Relaxed structures from a DFT study of these cases:
- an O vacancy near the interface of amorphous Al2O3 on amorphous In3GaZn2O8
- an O vacancy with added N near the interface of amorphous Al2O3 on amorphous In3GaZn2O8

They can include metastable forms and reference structures, such as a clean host or a free molecule. Learned potentials proposed many of the starting structures, and made any amorphous part.

A periodic cell (Al52Ga10In30NO157Zn20, charge +1), relaxed in r2SCAN:
270
Lattice="11 0 0 0 11 0 0 0 26.1985" pbc="T T T"
O 0.426 10.114 0.197
In 8.285 3.514 0.271
O 7.592 9.354 0.302
Ga 5.246 4.947 0.358
In 2.35 3.607 0.573
Zn 3.642 0.327 0.811
O 9.22 5.22 0.906
Zn 7.185 0.183 0.999
O 5.918 3.196 1.048
N 5.87 6.723 1.033
In 9.493 9.164 1.094
In 3.521 7.419 1.214
O 1.359 7.771 1.248
O 3.624 5.153 1.348
In 0.096 6.056 1.452
Zn 10.936 2.404 1.609
O 9.066 2.261 1.685
O 3.27 9.678 1.774
O 3.227 2.044 1.903
Zn 1.329 9.77 2
O 0.9 3.971 2.283
O 5.83 0.155 2.402
O 6.457 6.37 2.397
O 9.452 7.534 2.383
Zn 8.353 5.863 2.514
O 8.78 10.614 2.493
O 0.794 0.822 2.583
In 5.289 2.159 2.719
Zn 3.997 5.173 3.329
O 3.932 7.237 3.27
Ga 10.224 0.158 3.537
Ga 2.268 1.604 3.476
Zn 8.777 2.862 3.482
O 0.518 6.547 3.646
O 0.14 9.499 3.62
In 4.176 9.533 3.642
O 7.099 2.041 3.906
O 9.272 4.666 3.913
O 4.727 3.599 4.081
Ga 10.127 7.767 4.116
In 7.182 10.817 4.174
O 3.497 0.456 4.286
In 0.543 4.453 4.304
O 6.031 9.09 4.334
Zn 2.256 7.135 4.352
O 9.957 1.64 4.55
In 6.282 7.056 4.567
O 2.578 5.285 4.793
O 1.703 2.625 4.898
O 8.431 7.269 4.987
O 2.84 8.774 5.221
Zn 1.075 9.557 5.37
O 6.728 5.126 5.549
O 8.829 10.291 5.494
In 6.23 2.983 5.574
O 10.764 8.16 5.894
O 6.305 0.623 6.001
In 8.84 5.129 5.985
Zn 4.262 0.612 6.058
In 3.015 3.993 6.259
O 10.993 4.916 6.261
O 5.056 7.021 6.284
In 9.08 1.187 6.426
Zn 1.12 1.63 6.525
O 4.44 2.501 6.572
O 8.044 3.096 6.698
In 8.814 8.517 6.817
O 1.127 10.709 6.866
Zn 0.293 6.628 7.063
In 3.805 8.355 7.142
Zn 5.785 5.552 7.274
O 10.55 2.081 7.486
O 9.274 6.51 7.612
O 4.243 10.393 7.602
O 2.061 2.868 7.752
O 1.714 7.811 7.863
O 7.116 8.82 7.969
In 6.378 10.833 7.998
O 4.098 4.787 8.068
Ga 0.881 9.527 8.225
O 8.318 0.627 8.33
In 3.954 2.597 8.693
In 7.735 2.838 8.817
O 6.77 4.889 8.848
O 10.12 9.226 8.795
O 5.904 1.778 8.892
In 0.323 3.075 9.101
Zn 8.586 5.654 9.211
O 4.317 8.112 9.242
O 9.388 3.91 9.682
Zn 2.247 7.554 9.813
O 1.773 9.704 9.84
In 6.53 8.22 9.906
In 3.913 10.171 9.893
O 3.213 1.136 9.999
In 4.79 5.241 10.034
In 9.233 0.095 10.117
O 6.043 10.268 10.184
Ga 10.124 8.091 10.336
O 10.801 1.39 10.361
O 1.816 3.776 10.368
O 8.468 7.244 10.386
O 0.496 6.938 10.595
Zn 1.441 0.485 10.659
O 4.61 3.287 10.707
O 7.928 1.692 10.837
Zn 5.938 1.676 10.911
O 3.178 6.351 11.041
O 5.995 6.526 11.12
Ga 2.971 2.776 11.546
O 9.839 9.553 11.512
In 9.22 2.949 11.828
In 1.413 5.339 11.822
O 3.72 9.553 12.012
Zn 7.864 6.391 12.112
O 2.077 1.315 12.309
In 4.477 7.498 12.284
O 10.844 3.996 12.379
O 7.931 4.532 12.564
O 5.31 1.24 12.678
O 6.244 8.582 12.656
O 2.889 4.108 12.829
Zn 5.532 10.36 12.78
O 10.002 1.403 13.291
Ga 9.92 8.972 13.283
O 8.702 7.568 13.468
Ga 0.818 1.433 13.596
O 0.623 8.383 13.733
In 2.456 9.466 13.652
O 0.895 5.667 13.985
O 3.409 7.52 14.007
Al 10.955 4.216 14.103
Ga 5.885 2.059 14.194
O 5.681 3.904 14.242
Al 7.54 4.214 14.258
Zn 3.858 4.517 14.328
O 7.695 2.411 14.459
In 7.131 8.487 14.565
O 1.321 10.959 14.585
O 0.929 2.888 14.72
O 6.353 10.434 14.668
O 9.422 9.918 14.817
Al 0.755 7.079 14.938
O 9.44 4.495 14.96
In 9.13 1.067 15.201
O 7.291 5.69 15.353
O 3.048 9.363 15.734
O 5.25 1.553 15.916
O 4.058 5.744 15.906
Al 8.992 5.927 15.937
O 10.21 7.232 15.853
Al 3.643 7.615 15.852
O 5.624 7.665 15.945
O 1.922 6.847 16.218
Al 6.15 0.044 16.282
O 3.006 3.493 16.289
Al 9.769 8.941 16.294
Al 1.806 10.508 16.273
Al 5.783 5.831 16.386
Al 1.228 2.616 16.463
O 8.084 8.464 16.616
O 10.394 2.036 16.68
Al 2.391 5.161 16.699
O 7.83 0.375 16.798
O 2.039 1.12 16.909
Al 4.547 2.847 16.943
O 0.284 9.697 16.959
O 0.659 4.259 17.102
O 5.751 4.155 17.225
O 5.507 9.838 17.412
Al 9.807 3.526 17.456
O 8.916 5.108 17.512
Al 6.552 8.264 17.483
O 8.061 2.839 17.868
O 3.868 7.733 17.873
O 6.65 6.389 17.962
Al 7.292 4.42 18.099
O 2.603 10.235 18.252
Al 7.952 1.178 18.363
O 4.222 1.988 18.439
Al 4.102 9.384 18.364
O 2.575 5.272 18.456
Al 2.556 1.102 18.72
Al 0.838 9.58 18.691
O 1.448 2.523 18.898
Al 2.724 6.934 18.947
Al 1.153 4.323 19.109
O 6.507 0.573 19.213
O 1.334 7.957 19.167
O 6.858 8.537 19.248
O 10.199 3.442 19.254
O 10.169 9.048 19.325
O 9.351 0.842 19.414
O 0.077 5.69 19.545
O 0.8 0.143 19.631
Al 10.915 1.808 19.616
Al 7.245 6.805 19.671
Al 5.084 1.517 19.936
O 7.514 4.707 19.865
Al 9.455 4.996 20.024
Al 10.696 7.398 19.953
O 8.947 6.767 20.069
O 4.57 9.339 20.178
Al 6.43 9.975 20.306
Al 9.525 10.316 20.322
O 3.386 0.855 20.419
O 3.438 6.779 20.55
O 5.944 6.384 20.841
O 5.872 2.835 20.943
O 1.93 4.249 20.919
O 8.009 10.149 21.128
Al 6.157 4.636 21.249
Al 4.843 7.75 21.287
O 5.591 0.335 21.423
O 0.477 1.846 21.351
Al 1.008 0.121 21.518
Al 3.851 10.482 21.51
Al 2.984 5.479 21.643
O 2.17 9.754 21.623
O 9.798 4.609 21.735
O 0.196 7.383 21.669
O 10.464 10.338 21.801
O 6.195 8.708 22.022
Al 1.455 3.036 22.121
Al 6.418 1.691 22.257
O 4.433 4.644 22.29
Al 1.765 8.08 22.454
Al 0.186 5.701 22.552
O 8.11 2.078 22.711
O 7.214 4.783 22.733
O 3.727 8.057 22.698
Al 7.619 9.422 22.687
O 1.948 6.248 22.828
Al 8.738 3.801 22.894
O 2.858 2.356 23.033
O 0.735 4.017 23.327
O 4.038 10.764 23.364
O 1.093 0.366 23.484
Al 4.178 3.414 23.548
O 9.059 8.779 23.501
Al 10.522 9.905 23.491
O 5.558 2.305 23.674
O 7.075 10.844 23.706
Al 2.743 0.798 23.923
O 0.831 8.742 23.92
O 10.178 5.879 24.007
Al 8.368 1.11 24.243
Al 6.646 5.63 24.19
Al 4.169 7.727 24.346
O 9.312 3.445 24.54
Al 9.352 7.304 24.507
Al 5.442 10.556 24.466
O 9.861 0.242 24.576
O 5.058 6.24 24.633
O 7.629 6.966 24.834
Al 10.944 4.163 24.88
O 5.421 8.861 25.003
O 4.09 3.52 25.342
O 6.64 4.282 25.302
Al 0.555 0.697 25.35
O 2.849 7.962 25.449
Al 5.753 2.416 25.54
O 2.378 0.772 25.605
O 7.486 1.633 25.681
Al 1.068 8.396 25.702
O 5.156 0.677 25.8
O 0.428 2.453 25.855
O 10.305 7.803 25.883
O 1.004 5.048 25.987
Al 6.651 7.972 26

A periodic cell (Al52Ga10In30NO157Zn20, charge +1), relaxed in r2SCAN:
270
Lattice="11 0 0 0 11 0 0 0 26.1985" pbc="T T T"
N 5.34 6.917 0.108
O 0.317 10.082 0.211
O 7.522 9.436 0.312
In 8.273 3.492 0.387
In 2.501 3.679 0.658
Zn 6.972 0.248 0.842
Zn 3.602 0.313 0.769
Ga 5.634 5.143 1.045
O 9.187 5.196 0.97
In 3.375 7.409 1.103
O 1.262 7.706 1.135
In 9.399 9.091 1.119
O 5.956 3.195 1.18
In 0.07 5.982 1.437
O 3.765 5.145 1.481
O 9.147 2.208 1.716
Zn 0.018 2.347 1.659
O 3.249 9.656 1.736
O 3.261 2.003 1.916
Zn 1.32 9.744 1.969
O 0.973 3.941 2.272
O 5.841 0.101 2.414
O 9.442 7.459 2.41
O 0.84 0.751 2.607
O 6.478 5.788 2.631
O 8.84 10.517 2.576
Zn 8.414 5.723 2.687
In 5.291 2.088 2.817
O 3.929 7.261 3.13
Zn 4.082 5.176 3.447
Ga 2.32 1.519 3.491
Zn 8.844 2.73 3.539
Ga 10.285 0.048 3.59
O 0.572 6.486 3.605
O 0.227 9.405 3.63
In 4.267 9.453 3.566
O 7.138 1.958 3.935
O 9.402 4.52 3.99
Ga 10.191 7.701 4.123
O 4.722 3.531 4.201
O 6.144 8.921 4.184
In 7.251 10.698 4.156
O 3.586 0.388 4.263
In 0.629 4.412 4.321
Zn 2.305 7.114 4.296
O 10.034 1.528 4.604
In 6.413 6.896 4.576
O 2.638 5.285 4.84
O 1.77 2.572 4.894
O 8.531 7.141 5.014
O 2.944 8.713 5.205
Zn 1.171 9.467 5.381
O 8.894 10.18 5.527
In 6.308 2.877 5.632
O 6.841 5.001 5.649
O 10.851 8.073 5.895
O 6.356 0.482 5.989
Zn 4.315 0.497 6.055
In 8.946 5 6.058
In 3.134 3.897 6.218
O 5.13 6.917 6.249
O 0.092 4.837 6.297
In 9.159 1.059 6.478
Zn 1.181 1.585 6.537
O 4.509 2.373 6.608
O 8.124 2.964 6.743
In 8.896 8.42 6.848
O 1.181 10.65 6.853
Zn 0.385 6.554 7.081
In 3.883 8.251 7.125
Zn 5.861 5.481 7.306
O 10.615 1.996 7.519
O 4.297 10.291 7.602
O 2.121 2.836 7.744
O 9.364 6.426 7.652
O 1.789 7.754 7.863
O 7.166 8.73 7.963
In 6.434 10.753 8.007
O 4.171 4.717 8.067
Ga 0.939 9.469 8.217
O 8.366 0.543 8.377
In 4 2.54 8.703
O 10.18 9.147 8.776
O 5.953 1.711 8.907
In 7.782 2.776 8.852
O 6.83 4.829 8.898
In 0.379 3.026 9.109
O 4.38 8.021 9.232
Zn 8.642 5.598 9.252
O 9.441 3.852 9.71
Zn 2.283 7.501 9.816
O 1.817 9.646 9.838
In 6.571 8.154 9.902
In 3.957 10.101 9.865
O 3.265 1.067 9.988
In 4.82 5.209 10.043
In 9.273 0.076 10.174
O 6.083 10.198 10.178
Ga 10.162 8.05 10.332
O 10.861 1.344 10.382
O 1.835 3.75 10.392
O 8.508 7.199 10.406
O 0.531 6.9 10.61
Zn 1.504 0.44 10.655
O 4.633 3.252 10.711
Zn 5.959 1.634 10.913
O 7.957 1.672 10.869
O 3.208 6.313 11.055
O 6.023 6.489 11.15
O 9.862 9.513 11.509
Ga 3.002 2.766 11.564
In 1.428 5.317 11.849
In 9.234 2.952 11.858
O 3.742 9.533 11.996
Zn 7.88 6.386 12.143
O 2.112 1.302 12.308
In 4.497 7.476 12.293
O 10.836 4.02 12.434
O 7.974 4.538 12.626
O 5.315 1.231 12.676
O 6.258 8.571 12.669
O 2.906 4.096 12.843
Zn 5.529 10.346 12.773
O 10.017 1.394 13.282
Ga 9.929 8.963 13.289
O 8.713 7.561 13.496
Ga 0.836 1.445 13.579
In 2.466 9.475 13.631
O 0.632 8.386 13.727
O 0.915 5.668 14.03
O 3.405 7.541 13.999
Ga 5.896 2.048 14.189
Al 10.957 4.231 14.162
O 5.682 3.896 14.251
Al 7.521 4.211 14.296
Zn 3.849 4.492 14.36
O 7.707 2.412 14.462
In 7.145 8.52 14.567
O 1.323 10.961 14.559
O 0.936 2.883 14.719
O 6.352 10.463 14.66
O 9.406 9.921 14.81
Al 0.758 7.102 14.948
O 9.469 4.477 15.105
In 9.153 1.075 15.198
O 7.291 5.697 15.371
O 3.074 9.402 15.718
Al 3.643 7.649 15.839
O 5.249 1.581 15.918
O 4.051 5.781 15.892
O 10.217 7.263 15.865
O 5.623 7.695 15.933
Al 8.976 5.986 15.976
O 1.928 6.906 16.226
Al 1.822 10.541 16.247
Al 6.149 0.075 16.275
O 3.011 3.537 16.264
Al 9.768 8.968 16.302
Al 5.767 5.867 16.386
Al 1.233 2.651 16.469
O 8.083 8.465 16.619
O 10.4 2.063 16.681
Al 2.383 5.207 16.678
O 7.833 0.4 16.783
O 2.061 1.157 16.871
Al 4.544 2.886 16.932
O 0.29 9.738 16.922
O 0.66 4.322 17.034
O 5.731 4.2 17.224
Al 9.787 3.605 17.345
O 5.501 9.873 17.398
Al 6.533 8.295 17.474
O 8.901 5.197 17.572
O 8.043 2.913 17.792
O 3.863 7.766 17.868
O 6.614 6.43 17.967
Al 7.263 4.478 18.105
O 2.59 10.283 18.22
Al 7.925 1.26 18.317
Al 4.079 9.425 18.325
O 4.199 2.062 18.436
O 2.56 5.314 18.436
Al 2.544 1.16 18.689
Al 0.83 9.637 18.652
O 1.436 2.589 18.824
Al 2.701 6.975 18.937
Al 1.119 4.386 19.063
O 6.468 0.679 19.163
O 10.198 3.511 19.159
O 1.325 8.024 19.159
O 6.811 8.588 19.237
O 10.139 9.11 19.249
O 9.326 0.913 19.35
Al 10.884 1.875 19.53
O 0.061 5.771 19.461
O 0.777 0.21 19.565
Al 7.209 6.861 19.672
Al 5.056 1.621 19.947
O 7.479 4.761 19.873
Al 9.435 5.058 19.91
Al 10.659 7.462 19.892
O 8.918 6.83 20.012
O 4.518 9.417 20.138
Al 6.373 10.065 20.246
Al 9.479 10.38 20.238
O 3.328 0.943 20.395
O 3.409 6.816 20.549
O 1.89 4.333 20.92
O 5.922 6.452 20.868
O 5.817 2.933 20.992
O 7.959 10.258 21.041
O 0.437 1.912 21.276
Al 6.166 4.71 21.296
Al 4.806 7.83 21.255
Al 0.959 0.19 21.446
O 5.554 0.44 21.372
Al 3.802 10.573 21.454
O 9.813 4.659 21.606
O 0.122 7.455 21.614
O 2.119 9.822 21.59
Al 2.93 5.559 21.69
O 10.41 10.409 21.718
O 6.133 8.842 21.971
Al 1.367 3.112 22.079
Al 6.477 1.753 22.28
O 4.375 4.765 22.432
Al 1.659 8.153 22.407
Al 0.075 5.767 22.496
Al 7.533 9.625 22.624
O 8.123 2.36 22.679
O 3.657 8.111 22.651
O 7.152 4.925 22.833
O 1.823 6.32 22.83
O 2.753 2.415 23.002
Al 8.813 4.142 22.976
O 0.608 4.046 23.323
O 3.964 10.901 23.288
O 0.994 0.414 23.432
Al 10.419 10.032 23.418
O 7.045 0.14 23.543
Al 4.106 3.404 23.549
O 8.936 8.938 23.454
O 5.527 2.342 23.691
O 9.774 5.889 23.742
Al 2.627 0.851 23.874
O 0.676 8.807 23.854
Al 8.497 1.508 24.233
Al 6.556 5.713 24.302
Al 4.072 8.098 24.315
Al 5.42 10.915 24.325
Al 9.232 7.407 24.366
O 9.805 0.347 24.552
O 9.322 3.363 24.593
O 4.982 6.566 24.806
O 7.524 7.12 24.757
O 5.408 9.191 24.779
Al 0.052 3.841 24.961
O 3.985 3.41 25.323
Al 0.504 0.612 25.36
O 2.727 8.198 25.371
O 6.561 4.45 25.496
O 2.329 0.628 25.554
Al 5.675 2.6 25.603
Al 0.928 8.441 25.632
O 7.441 1.764 25.659
Al 6.558 8.247 25.743
O 5.162 0.789 25.844
O 10.183 7.799 25.784
O 0.437 2.331 25.881
O 0.99 4.947 25.967

A periodic cell (Al52Ga10In30NO157Zn20, charge +1), relaxed in r2SCAN:
270
Lattice="11 0 0 0 11 0 0 0 26.1985" pbc="T T T"
O 0.322 10.075 0.219
In 8.234 3.551 0.333
O 7.555 9.501 0.254
N 5.462 7.079 0.471
In 2.499 3.717 0.625
Zn 3.586 0.343 0.758
Zn 6.905 0.255 0.801
Ga 5.641 5.233 0.982
O 9.161 5.225 0.992
O 5.987 3.269 1.136
In 3.45 7.46 1.12
In 9.406 9.139 1.087
O 1.314 7.738 1.157
In 0.053 6.048 1.402
O 3.774 5.157 1.462
Zn 0.007 2.416 1.621
O 9.137 2.273 1.684
O 3.253 9.694 1.748
O 3.285 2.038 1.912
Zn 1.323 9.73 1.961
O 0.982 3.976 2.271
O 5.839 0.143 2.432
O 9.427 7.513 2.412
O 0.843 0.807 2.57
O 8.845 10.544 2.582
O 6.472 5.753 2.719
Zn 8.411 5.768 2.7
In 5.326 2.159 2.768
O 3.924 7.276 3.197
Zn 4.076 5.191 3.419
Ga 10.314 0.108 3.526
Ga 2.327 1.551 3.466
Zn 8.852 2.759 3.507
O 0.551 6.529 3.612
O 0.233 9.454 3.64
In 4.253 9.479 3.577
O 7.146 2.002 3.928
O 9.392 4.544 3.999
Ga 10.175 7.75 4.121
In 7.251 10.73 4.137
O 4.707 3.541 4.209
O 3.519 0.381 4.292
In 0.62 4.454 4.302
Zn 2.286 7.141 4.297
O 6.116 8.967 4.25
O 10.029 1.539 4.602
In 6.381 6.929 4.583
O 2.629 5.305 4.832
O 1.766 2.591 4.888
O 8.511 7.158 5.018
O 2.918 8.736 5.239
Zn 1.157 9.514 5.389
In 6.305 2.884 5.629
O 8.836 10.188 5.564
O 6.821 5.019 5.682
O 10.828 8.116 5.902
Zn 4.308 0.517 6.044
O 6.346 0.529 5.985
In 8.939 5.024 6.051
In 3.139 3.895 6.172
O 0.087 4.868 6.29
O 5.128 6.933 6.288
In 9.149 1.064 6.463
Zn 1.159 1.626 6.512
O 4.502 2.39 6.622
O 8.129 2.981 6.746
In 8.865 8.431 6.848
O 1.111 10.701 6.869
Zn 0.375 6.586 7.064
In 3.863 8.278 7.132
Zn 5.839 5.488 7.32
O 10.601 2.085 7.475
O 4.29 10.319 7.607
O 2.101 2.861 7.734
O 9.349 6.444 7.652
O 1.768 7.786 7.868
O 7.151 8.752 7.989
In 6.428 10.773 7.995
O 4.16 4.729 8.079
Ga 0.915 9.493 8.225
O 8.366 0.574 8.369
In 3.987 2.555 8.705
O 10.161 9.172 8.793
O 5.945 1.727 8.909
In 7.781 2.777 8.853
O 6.813 4.836 8.894
In 0.369 3.053 9.126
Zn 8.634 5.607 9.245
O 4.352 8.047 9.243
O 9.431 3.862 9.704
Zn 2.286 7.518 9.815
O 1.81 9.666 9.842
In 6.563 8.184 9.929
In 3.95 10.121 9.873
O 3.25 1.088 9.993
In 4.818 5.207 10.065
In 9.265 0.064 10.164
O 6.073 10.231 10.18
O 10.862 1.332 10.32
Ga 10.157 8.056 10.338
O 1.857 3.755 10.383
O 8.503 7.206 10.4
O 0.533 6.906 10.59
Zn 1.495 0.445 10.673
O 4.634 3.249 10.718
Zn 5.96 1.615 10.914
O 7.959 1.661 10.866
O 3.205 6.318 11.055
O 6.018 6.504 11.149
O 9.859 9.52 11.511
Ga 3.004 2.761 11.575
In 1.425 5.326 11.842
In 9.215 2.936 11.886
O 3.744 9.545 12.009
Zn 7.888 6.383 12.135
O 2.094 1.309 12.314
In 4.493 7.474 12.309
O 10.857 3.98 12.397
O 7.941 4.528 12.572
O 5.294 1.233 12.673
O 6.251 8.588 12.657
O 2.916 4.102 12.848
Zn 5.508 10.351 12.803
O 10.024 1.39 13.291
Ga 9.927 8.973 13.295
O 8.699 7.575 13.469
Ga 0.84 1.438 13.619
O 0.63 8.383 13.706
In 2.462 9.468 13.654
O 0.893 5.678 13.97
O 3.402 7.524 14.004
Al 10.963 4.224 14.127
Ga 5.883 2.062 14.188
O 5.671 3.904 14.219
Al 7.521 4.217 14.263
O 7.702 2.41 14.414
Zn 3.83 4.475 14.408
In 7.141 8.505 14.577
O 6.356 10.462 14.636
O 1.325 10.953 14.583
O 0.957 2.902 14.724
O 9.41 9.921 14.815
Al 0.755 7.092 14.926
O 9.442 4.497 14.984
In 9.137 1.077 15.207
O 7.278 5.7 15.334
O 3.076 9.39 15.711
O 10.207 7.248 15.827
O 5.238 1.575 15.906
O 4.05 5.776 15.918
Al 8.974 5.961 15.928
Al 3.641 7.639 15.864
O 5.625 7.676 15.923
O 1.92 6.891 16.2
Al 6.139 0.066 16.263
O 3.014 3.546 16.293
Al 9.771 8.95 16.303
Al 1.832 10.526 16.289
Al 5.772 5.85 16.388
Al 1.241 2.661 16.494
O 8.08 8.455 16.607
O 10.402 2.076 16.66
Al 2.385 5.225 16.734
O 7.82 0.393 16.765
O 2.059 1.158 16.874
O 0.291 9.697 16.937
Al 4.535 2.857 16.963
O 0.664 4.333 17.052
O 5.738 4.169 17.208
O 5.499 9.846 17.346
Al 9.776 3.575 17.39
O 8.892 5.156 17.501
Al 6.529 8.281 17.474
O 8.044 2.871 17.782
O 3.87 7.762 17.875
O 6.62 6.398 17.962
Al 7.273 4.444 18.09
O 2.572 10.256 18.179
Al 7.891 1.222 18.329
Al 4.094 9.437 18.328
O 4.189 2.016 18.453
O 2.562 5.344 18.491
Al 2.521 1.135 18.722
Al 0.851 9.599 18.679
O 1.418 2.587 18.811
Al 1.113 4.385 19.08
Al 2.806 6.988 19.057
O 6.45 0.623 19.157
O 10.176 3.493 19.177
O 1.372 7.993 19.225
O 6.826 8.562 19.22
O 9.312 0.872 19.336
O 10.163 9.079 19.274
O 0.778 0.218 19.529
Al 10.862 1.855 19.515
O 0.027 5.75 19.461
Al 7.201 6.855 19.675
O 7.524 4.685 19.847
Al 10.662 7.435 19.91
Al 5.039 1.524 19.97
Al 9.42 5.03 19.965
O 8.91 6.805 20.034
O 4.519 9.527 20.052
Al 9.436 10.341 20.24
Al 6.311 9.98 20.278
O 3.301 0.912 20.432
O 3.518 6.761 20.668
O 5.885 2.839 20.948
O 1.81 4.306 20.904
O 6.003 6.345 20.892
O 7.927 10.208 21.047
O 0.378 1.906 21.267
Al 6.203 4.598 21.259
Al 0.911 0.2 21.418
O 5.558 0.382 21.405
O 2.008 9.832 21.521
Al 3.753 10.432 21.458
O 9.826 4.633 21.65
O 0.124 7.425 21.634
Al 2.915 5.457 21.67
O 10.366 10.418 21.719
Al 4.928 7.494 21.754
O 6.147 8.788 21.978
Al 1.325 3.083 22.078
Al 6.481 1.69 22.261
O 4.331 4.553 22.262
Al 1.672 8.18 22.39
Al 0.094 5.756 22.542
O 3.558 8.402 22.607
Al 7.542 9.583 22.643
O 8.14 2.269 22.683
O 7.188 4.826 22.791
O 1.871 6.322 22.804
O 2.695 2.366 22.992
Al 8.793 4.029 22.956
O 0.641 4.054 23.336
O 3.943 10.911 23.294
O 0.941 0.395 23.442
Al 10.434 10.029 23.423
Al 4.085 3.322 23.491
O 8.96 8.917 23.473
O 7.048 0.089 23.588
O 5.108 6.715 23.606
O 5.528 2.301 23.671
O 9.847 5.907 23.807
Al 2.585 0.813 23.86
O 0.697 8.801 23.863
Al 6.514 5.791 24.131
Al 8.441 1.41 24.241
Al 4.102 8.054 24.232
Al 5.386 10.895 24.331
Al 9.234 7.395 24.414
O 9.785 0.317 24.596
O 9.315 3.375 24.593
O 7.521 7.117 24.795
O 5.373 9.18 24.827
Al 0.03 3.877 24.953
O 3.95 3.391 25.274
O 2.768 8.051 25.337
Al 0.483 0.619 25.371
O 6.442 4.56 25.412
O 2.305 0.607 25.55
O 7.412 1.807 25.646
Al 5.655 2.639 25.559
Al 0.973 8.412 25.624
O 10.22 7.776 25.826
Al 6.555 8.252 25.789
O 5.156 0.805 25.851
O 0.444 2.355 25.865
O 0.966 4.975 25.973
